Relaxed structures: amorphous Ti60Bi40 oxide

A learned potential made each cell by melting and quenching, and DFT then relaxed it at 0 K.

A cell of the glass, with its volume free (Bi14O63Ti21), relaxed in r2SCAN+rVV10:
98
Lattice="11.0908 0 0 0 11.0908 0 0 0 11.0908" pbc="T T T"
O 4.101 2.675 0.286
O 6.36 1.145 0.495
Bi 8.118 10.801 0.836
Ti 3.198 9.154 0.903
O 3.964 10.928 1.022
O 10.283 0.14 1.212
O 4.477 7.751 1.192
Bi 5.888 3.811 1.289
O 2.033 7.642 1.392
Ti 3.175 6.154 1.466
Ti 6.323 7.73 1.512
O 6.962 6.003 1.715
O 1.699 4.77 1.822
O 10.335 2.808 1.918
O 1.62 1.482 2.244
O 4.332 4.858 2.248
Bi 10.6 4.979 2.153
O 6.825 9.134 2.502
O 2.378 9.783 2.486
Ti 3.075 0.61 2.646
O 8.215 1.113 2.757
O 0.034 7.297 2.808
Bi 10.582 1.052 3.103
O 4.244 1.957 3.209
O 7.363 3.878 3.182
Ti 1.769 8.124 3.256
O 2.779 6.413 3.524
O 9.167 9.614 3.522
Ti 7.156 5.746 3.62
O 5.674 6.978 3.719
Bi 2.595 4.149 3.817
O 8.593 6.755 3.894
Ti 10.086 8.101 4.027
Ti 7.815 2.277 4.119
Ti 7.434 9.972 4.149
O 5.727 10.918 4.075
O 0.457 4.962 4.227
O 0.582 9.134 4.316
O 2.993 0.342 4.578
O 3.155 8.485 4.684
O 9.387 2.778 4.801
Ti 4.796 1.058 4.861
Ti 4.284 6.961 4.886
O 7.995 0.465 5.176
O 6.148 2.505 5.159
O 4.17 5.049 5.303
O 6.857 5.198 5.415
O 7.394 8.93 5.604
O 10.343 7.253 5.716
Bi 2.015 9.933 5.887
Ti 0.352 5.628 5.953
Ti 5.596 4.057 6.113
O 1.345 3.804 6.274
Bi 8.211 7.041 6.525
O 5.062 7.431 6.453
O 4.028 2.844 6.632
O 1.799 6.459 6.593
O 4.878 0.312 6.663
Bi 10.183 2.666 6.89
O 10.1 4.928 7.11
Bi 7.65 0.133 7.191
O 7.994 2.268 7.373
O 9.775 0.132 7.502
O 2.259 0.518 7.526
Ti 2.68 4.016 7.488
O 3.113 9.06 7.732
O 6.181 4.384 7.843
Ti 3.941 1.336 7.918
O 8.824 8.702 7.996
Bi 5.236 8.886 7.953
O 3.776 5.389 8.136
O 0.691 9.146 8.153
O 6.925 7.052 8.548
Bi 2.378 7.071 8.735
Ti 10.266 9.93 8.713
O 2.833 2.756 8.806
O 1.236 4.794 8.823
O 5.578 1.625 9.038
Ti 5.495 5.825 8.981
Ti 2.021 10.407 8.998
O 9.782 3.284 9.113
Bi 7.348 2.9 9.317
Ti 10.518 4.953 9.295
O 4.517 7.465 9.357
O 3.708 0.14 9.485
O 9.446 6.446 9.591
O 0.453 0.045 9.652
Ti 8.367 7.88 9.677
O 8.667 1.142 10.298
O 9.393 9.343 10.288
O 2.42 9.182 10.405
O 5.903 4.978 10.455
Ti 4.771 1.096 10.831
Bi 2.122 3.723 10.783
O 3.1 5.611 10.828
Bi 10.63 1.749 10.881
O 10.935 4.689 11.025
O 7.075 8.24 11.022

A cell of the glass, with its volume free (Bi14O63Ti21), relaxed in r2SCAN+rVV10:
98
Lattice="10.9846 0 0 0 10.9846 0 0 0 10.9846" pbc="T T T"
O 4.917 10.942 0.033
O 0.285 0.632 0.174
Bi 7.675 8.194 0.234
O 9.458 6.822 0.381
O 5.149 8.22 0.414
Bi 3.112 1.128 0.587
Bi 4.178 6.148 0.708
O 0.242 8.864 0.775
Ti 0.115 2.93 0.886
Ti 0.361 7.054 0.893
Ti 8.928 5.12 1.039
O 8.706 10.487 1.016
O 10.772 4.704 1.194
O 7.111 6.265 1.207
O 2.242 6.782 1.421
O 6.933 1.614 1.684
O 1.592 2.722 1.856
O 9.879 2.159 1.966
O 5.339 4.199 2.158
Bi 10.646 10.599 2.159
O 6.772 9.178 2.253
Ti 7.42 10.94 2.373
O 3.952 1.776 2.5
Bi 4.65 9.03 2.475
Ti 5.626 2.393 2.696
O 8.196 4.606 2.715
Ti 6.493 5.474 2.75
O 10.907 6.776 2.739
O 4.834 6.831 2.829
O 5.786 0.219 3.524
O 1.871 0.091 3.581
O 8.664 0.285 3.633
O 9.641 8.971 3.675
Bi 1.859 6.393 3.769
Bi 8.934 2.704 3.906
Bi 2.117 2.229 4.05
O 2.172 8.471 4.207
O 6.286 2.782 4.328
Bi 9.373 6.853 4.328
O 6.679 6.083 4.484
O 10.92 1.936 4.631
O 4.977 8.747 4.666
O 9.776 4.547 4.906
Ti 5.233 7.002 5.128
Ti 1.975 9.99 5.058
Ti 9.113 9.938 5.155
Ti 5.685 10.535 5.184
O 1.543 4.338 5.303
O 3.645 6.106 5.396
O 0.274 6.726 5.447
O 7.297 9.609 5.382
O 0.138 10.316 5.555
O 3.735 10.88 5.59
O 3.968 3.265 5.672
O 9.017 0.576 6.236
Ti 5.7 2.629 6.162
O 6.186 0.855 6.321
Ti 10.725 1.071 6.299
Ti 10.868 4.643 6.321
Ti 3.02 4.62 6.426
O 9.273 8.387 6.412
O 1.778 1.316 6.655
O 6.839 3.758 6.831
O 5.849 7.294 6.831
O 10.804 3.003 7.16
O 2.154 9.652 7.168
Ti 3.136 0.097 7.395
O 9.846 5.704 7.516
Bi 0.048 7.461 7.496
O 1.481 5.606 7.579
O 4.333 5.138 7.723
Bi 7.608 9.028 7.859
O 4.791 2.167 8.02
O 2.524 3.466 8.132
O 10.778 0.783 8.343
Ti 1.144 2.105 8.43
Ti 5.44 6.508 8.448
O 4.602 10.459 8.486
Bi 7.824 4.085 8.779
O 2.32 0.829 9.137
Ti 4.282 3.687 9.073
O 7.094 7.272 9.166
O 4.213 7.557 9.172
O 7.109 2.09 9.299
Ti 1.481 4.934 9.348
O 9.311 9.477 9.263
Ti 5.595 1.007 9.42
O 5.87 4.808 9.514
O 6.927 10.559 9.552
Bi 0.746 10.027 9.739
O 0.614 3.285 9.904
Bi 8.812 0.578 10.005
O 0.808 6.434 10.08
Ti 4.319 9.31 10.06
O 3.072 4.731 10.225
O 4.526 2.402 10.478
O 2.733 9.532 10.718
O 8.597 3.872 10.874

A cell of the glass, with its volume free (Bi14O63Ti21), relaxed in r2SCAN+rVV10:
98
Lattice="10.9947 0 0 0 10.9947 0 0 0 10.9947" pbc="T T T"
O 3.877 10.972 0.018
O 4.058 3.262 0.092
Ti 2.622 9.466 0.096
O 7.744 8.154 0.187
Bi 5.4 5.159 0.289
Bi 10.249 7.971 0.28
Bi 7.667 10.723 0.326
Ti 3.291 1.682 0.723
O 1.391 8.251 0.817
O 3.488 5.924 1.02
O 7.386 1.939 1.114
Bi 1.231 4.755 1.429
O 1.887 2.482 1.62
O 8.084 5.801 1.633
O 1.681 10.749 1.628
O 10.201 3.649 1.835
O 5.682 6.884 1.793
O 3.635 8.911 1.785
O 9.183 10.728 1.819
Ti 7.314 7.637 1.893
O 4.685 1.461 2.101
Bi 0.085 1.325 2.193
O 5.596 4.034 2.212
O 6.757 9.464 2.323
O 10.714 6.201 2.435
Ti 3.876 7.09 2.437
Ti 6.337 2.264 2.52
Ti 1.683 9.166 2.671
Ti 9.097 4.898 2.768
O 2.176 7.237 3.194
O 8.639 7.891 3.223
O 10.979 9.01 3.233
Bi 4.828 10.218 3.269
O 7.799 3.701 3.409
O 1.778 4.528 3.493
O 7.02 1.022 3.77
Bi 8.514 10.154 3.797
Ti 5.782 4.694 3.914
O 4.164 5.665 3.941
Ti 10.474 7.292 3.874
O 4.746 8.141 3.959
O 2.634 9.98 4.045
O 0.931 1.659 4.267
O 9.284 5.793 4.5
O 6.658 6.299 4.461
Bi 2.637 2.808 4.635
O 5.655 3.13 4.706
Ti 2.26 5.962 4.8
O 9.55 0.927 5.017
Bi 7.878 2.391 5.346
O 0.757 6.986 5.253
Ti 8.113 7.099 5.395
Ti 5.152 7.196 5.474
O 6.917 8.743 5.511
O 9.58 8.227 5.569
O 0.598 10.142 5.76
O 4.542 10.567 5.796
O 3.324 6.935 5.928
Ti 2.446 10.322 5.881
Ti 0.084 1.068 6.042
O 2.007 4.452 5.975
O 2.221 1.062 6.451
O 10.904 2.85 6.507
O 7.079 0.671 6.589
O 5.413 5.526 6.566
Ti 5.99 10.004 6.632
O 7.776 6.506 7.045
Bi 0.227 8.293 7.021
O 5.178 8.237 7.123
O 2.507 9.082 7.24
Ti 0.692 4.152 7.507
O 6.991 3.279 7.633
O 0.057 5.887 7.575
O 10.633 0.52 7.856
Ti 6.399 5.046 7.969
Ti 6.581 1.501 8.199
Bi 3.698 7.179 8.283
O 4.739 1.904 8.408
O 5.879 10.536 8.443
O 2.154 4.102 8.624
Bi 3.539 10.988 8.769
O 10.287 3.881 8.902
Bi 7.463 7.877 8.93
O 4.98 4.408 9.018
Ti 9.853 5.717 9.073
O 9.793 7.683 9.063
Ti 3.587 3.178 9.241
O 5.682 6.701 9.226
O 7.977 5.559 9.317
O 7.821 1.446 9.529
Ti 10.804 0.211 9.598
O 3.614 8.709 9.803
O 2.53 1.742 9.899
O 1.348 10.215 9.853
O 9.478 10.1 10.143
Bi 8.959 3.064 10.608
O 10.63 5.872 10.706
O 10.509 1.617 10.81

A cell of the glass, with its volume free (Bi14O63Ti21), relaxed in r2SCAN+rVV10:
98
Lattice="10.9435 0 0 0 10.9435 0 0 0 10.9435" pbc="T T T"
O 3.724 7.862 0.276
O 5.356 10.217 0.254
O 7.927 8.471 0.424
O 3.996 4.705 0.455
O 10.498 2.195 0.644
O 9.443 10.721 0.552
Ti 7.749 6.582 0.716
Bi 9.893 4.25 1.055
Ti 2.048 8.474 1.12
O 7.604 1.807 1.259
Ti 2.734 3.75 1.255
O 7.079 4.84 1.301
O 1.162 4.834 1.515
O 0.242 8.945 1.474
O 2.644 10.173 1.523
Bi 7.009 10.013 1.608
Bi 4.67 6.59 1.744
Bi 0.289 0.158 1.757
O 3.212 1.963 1.782
O 2.471 7.222 2.445
O 8.44 6.618 2.484
O 5.86 8.391 2.533
O 9.234 3.075 2.98
O 3.112 4.456 3.021
O 5.805 1.253 3.12
Ti 7.547 1.913 3.155
Ti 1.495 5.775 3.183
Bi 3.843 0.688 3.714
O 0.079 6.799 3.676
O 8.671 8.986 3.658
O 8.516 0.578 3.874
Ti 9.224 7.239 3.977
O 0.717 4.243 4.17
Bi 6.836 5.188 4.433
Ti 10.001 3.647 4.519
O 0.112 10.077 4.515
O 7.302 2.946 4.727
Bi 6.129 8.748 4.727
O 2.603 2.145 4.834
O 9.118 5.265 4.817
O 4.972 6.869 4.813
Ti 3.022 3.99 4.877
Ti 9.235 10.233 4.94
O 2.451 5.916 5.036
O 4.757 3.812 5.077
O 7.628 7.194 5.213
O 10.457 2.272 5.609
O 4.897 0.627 5.668
O 9.976 8.107 5.913
Ti 3.569 7.197 5.956
O 4.164 9.008 5.991
O 7.835 9.648 6.218
Ti 0.676 9.731 6.249
O 1.778 8.093 6.33
O 2.141 10.861 6.339
Bi 0.275 6.306 6.377
Bi 5.991 2.497 6.453
O 6.694 4.795 6.52
O 10.094 10.861 6.676
Ti 2.213 1.839 6.798
O 2.492 3.78 6.794
O 7.955 1.314 7.118
Ti 8.344 7.846 7.145
Ti 4.073 10.519 7.135
Ti 9.823 1.776 7.263
O 4.082 6.418 7.544
O 9.325 3.626 7.575
O 6.64 7.356 7.654
O 3.57 1.361 7.855
Ti 5.971 5.622 7.903
O 9.351 6.397 7.852
O 5.758 10.408 7.927
O 0.84 2.03 7.968
Ti 7.557 10.651 7.985
O 0.418 9.239 8.179
O 1.37 6.432 8.262
O 4.943 4.156 8.584
Ti 1.801 8.238 8.604
O 8.464 9.085 8.577
O 3.341 9.397 8.608
Bi 2.842 4.704 8.781
Ti 9.178 4.747 8.936
O 9.872 1.36 9.182
O 7.237 5.082 9.181
O 7.478 0.476 9.706
O 10.804 4.091 9.774
Bi 5.256 8.585 9.807
Ti 0.513 2.228 9.908
O 8.468 3.321 10.304
O 2.242 2.916 10.43
O 1.379 8.059 10.36
Bi 9.92 8.743 10.407
O 9.2 6.22 10.64
O 1.175 0.497 10.67
Ti 8.693 1.366 10.698
Bi 6.32 3.662 10.658
Bi 3.342 0.676 10.928
O 6.017 6.759 10.92

A cell of the glass, with its volume free (Bi14O63Ti21), relaxed in r2SCAN+rVV10:
98
Lattice="10.9452 0 0 0 10.9452 0 0 0 10.9452" pbc="T T T"
Ti 3.864 5.628 0.162
O 10.546 0.29 0.324
O 2.554 1.001 0.251
Ti 8.942 5.414 0.343
O 3.707 7.793 0.301
O 2.289 4.697 0.527
O 8.171 7.035 0.539
Bi 10.218 9.126 0.559
O 10.793 5.902 0.677
Bi 9.086 2.089 0.995
O 0.342 2.683 0.967
O 5.004 10.626 1.165
O 6.398 8.67 1.5
Ti 6.911 10.588 1.516
Ti 4.497 8.784 1.625
Bi 6.131 4.087 1.78
O 9.094 4.251 1.833
O 8.622 9.52 1.863
O 6.906 1.71 2.007
O 4.437 5.56 1.983
Bi 0.883 4.58 2.129
Bi 3.126 0.888 2.405
Ti 7.771 7.705 2.604
O 1.984 6.653 2.659
O 7.2 6.008 2.904
O 3.296 9.711 2.86
O 9.568 7.1 3.031
O 9.233 1.641 3.108
O 4.503 3.011 3.052
O 4.781 7.683 3.094
O 1.147 0.818 3.373
Ti 3.52 6.157 3.525
O 7.028 10.689 3.549
Ti 7.346 1.595 3.858
Bi 0.561 7.908 3.933
Bi 8.947 5.108 4.011
O 2.487 4.5 4.08
O 6.962 3.49 4.243
Ti 10.708 1.225 4.363
O 7.588 8.334 4.397
O 10.091 10.134 4.357
O 0.09 3.13 4.501
Ti 5.067 3.412 4.663
O 0.26 5.909 4.81
Bi 4.558 9.052 4.786
O 4.791 5.287 4.922
Ti 8.412 10.094 4.855
O 5.656 1.491 5.007
O 3.162 7.415 4.995
Ti 1.192 4.374 5.336
O 8.397 1.001 5.357
O 3.327 10.829 5.739
O 8.511 6.212 5.931
O 0.825 8.463 6.125
O 4.056 2.921 6.209
O 0.203 0.989 6.277
O 5.703 7.555 6.272
Ti 7.509 7.69 6.373
Ti 4.535 1.047 6.477
Ti 4.313 6.243 6.536
O 8.212 9.401 6.601
O 2.466 5.495 6.659
O 1.314 3.238 6.885
O 9.642 3.788 6.95
Ti 1.472 7.164 7.143
Bi 7.559 2.628 7.175
Bi 1.679 10.554 7.315
O 10.929 6.135 7.541
O 3.395 7.733 7.519
O 5.747 0.252 7.57
Ti 9.174 5.46 7.63
Ti 10.82 2.251 7.776
O 4.939 5.147 7.774
Bi 3.14 3.587 8.044
O 7.489 4.617 8.041
O 3.297 1.285 8.05
O 7.873 7.161 8.163
O 9.054 1.78 8.433
O 0.547 0.744 8.828
O 5.854 2.729 8.766
Bi 8.012 10.497 8.806
O 1.321 7.965 8.937
Ti 3.095 8.03 9.338
O 3.334 9.834 9.279
O 0.682 3.069 9.368
Ti 6.173 4.451 9.352
O 9.512 5.257 9.52
O 3.102 6.071 9.493
O 6.296 9.165 9.468
Bi 4.707 0.462 9.637
Bi 0.813 5.323 9.75
Ti 7.161 7.644 9.839
O 9.03 8.892 9.81
O 5.876 6.376 10.042
Ti 0.914 1.489 10.598
O 4.814 4.085 10.772
O 7.464 4.268 10.756
O 7.52 0.264 10.882

A cell of the glass, with its volume free (Bi14O63Ti21), relaxed in r2SCAN+rVV10:
98
Lattice="10.964 0 0 0 10.964 0 0 0 10.964" pbc="T T T"
Ti 6.593 2.833 0.118
Bi 5.038 6.053 0.056
O 5.375 1.4 0.222
Ti 3.599 2.69 0.229
O 2.264 3.943 0.171
Ti 9.074 9.67 0.222
O 8.263 1.778 0.504
Ti 2.285 8.562 0.598
Ti 0.913 0.716 0.654
O 7.295 9.074 0.774
Ti 8.52 5.599 0.886
O 4.872 3.694 1.1
Ti 4.452 10.962 1.18
O 3.016 1.196 1.252
O 0.04 2.092 1.415
O 7.571 3.895 1.414
O 9.32 7.094 1.434
O 10.004 4.545 1.465
O 6.675 6.299 1.518
Ti 9.31 2.813 1.638
O 0.994 7.816 1.614
Bi 1.279 5.285 1.928
O 3.323 9.433 1.921
O 9.624 9.633 2.019
O 1.136 10.779 2.337
O 5.435 0.004 2.69
O 3.337 6.264 2.715
Ti 10.314 7.832 2.745
Bi 6.863 8.752 3.006
Bi 5.991 4.865 3.124
O 8.88 2.089 3.21
O 10.946 6.238 3.471
Ti 2.136 9.746 3.466
Bi 9.869 0.002 3.85
O 1.464 4.215 3.85
O 8.696 7.838 3.85
O 5.722 6.862 4.049
O 7.916 4.551 4.126
O 0.51 8.924 4.118
O 7.778 10.448 4.15
Bi 4.909 1.349 4.321
Ti 3.801 6.769 4.341
O 3.462 8.616 4.478
O 2.777 0.084 4.621
Ti 8.348 2.905 4.893
O 6.849 1.987 5.128
O 4.346 5.003 5.099
Ti 0.771 5.489 5.122
O 9.935 1.818 5.411
Bi 1.647 2.409 5.357
O 2.179 6.488 5.542
Bi 8.216 6.536 5.556
O 10.418 6.751 5.833
O 5.142 10.829 5.794
O 9.707 9.737 5.988
O 6.967 8.337 6.126
Ti 0.055 8.544 6.099
Ti 3.485 9.786 6.162
O 3.615 2.657 6.417
O 0.604 4.077 6.363
O 1.698 9.386 6.44
Bi 7.547 10.454 6.365
O 8.768 3.669 6.592
Ti 4.454 4.546 6.829
O 4.222 8.234 7.009
Ti 10.022 2.389 7.249
O 0.89 1.734 7.338
O 5.818 3.433 7.32
O 5.816 5.961 7.313
Ti 5.885 7.84 7.588
O 3.234 10.897 7.738
O 9.088 0.891 7.796
O 8.535 6.84 7.827
Bi 4.885 1.508 7.988
O 0.072 8.189 7.957
O 3.163 5.085 8.071
O 6.217 9.627 8.244
Bi 7.447 4.591 8.339
Bi 2.179 7.048 8.281
Bi 1.195 10.814 8.523
Bi 1.498 3.627 9.042
Ti 9.909 6.981 8.983
O 9.98 2.803 9.116
O 0.505 5.853 9.058
O 7.227 2.353 9.347
O 3.783 2.711 9.356
Ti 8.826 1.291 9.635
O 6.031 7.51 9.6
O 7.896 10.572 9.909
O 1.569 1.466 10.024
O 6.187 4.507 10.124
O 8.844 5.685 10.12
Ti 6.35 9.325 10.081
O 9.69 8.373 10.165
O 2.882 7.312 10.376
O 10.221 0.214 10.646
O 4.74 9.789 10.729
O 1.611 9.92 10.652
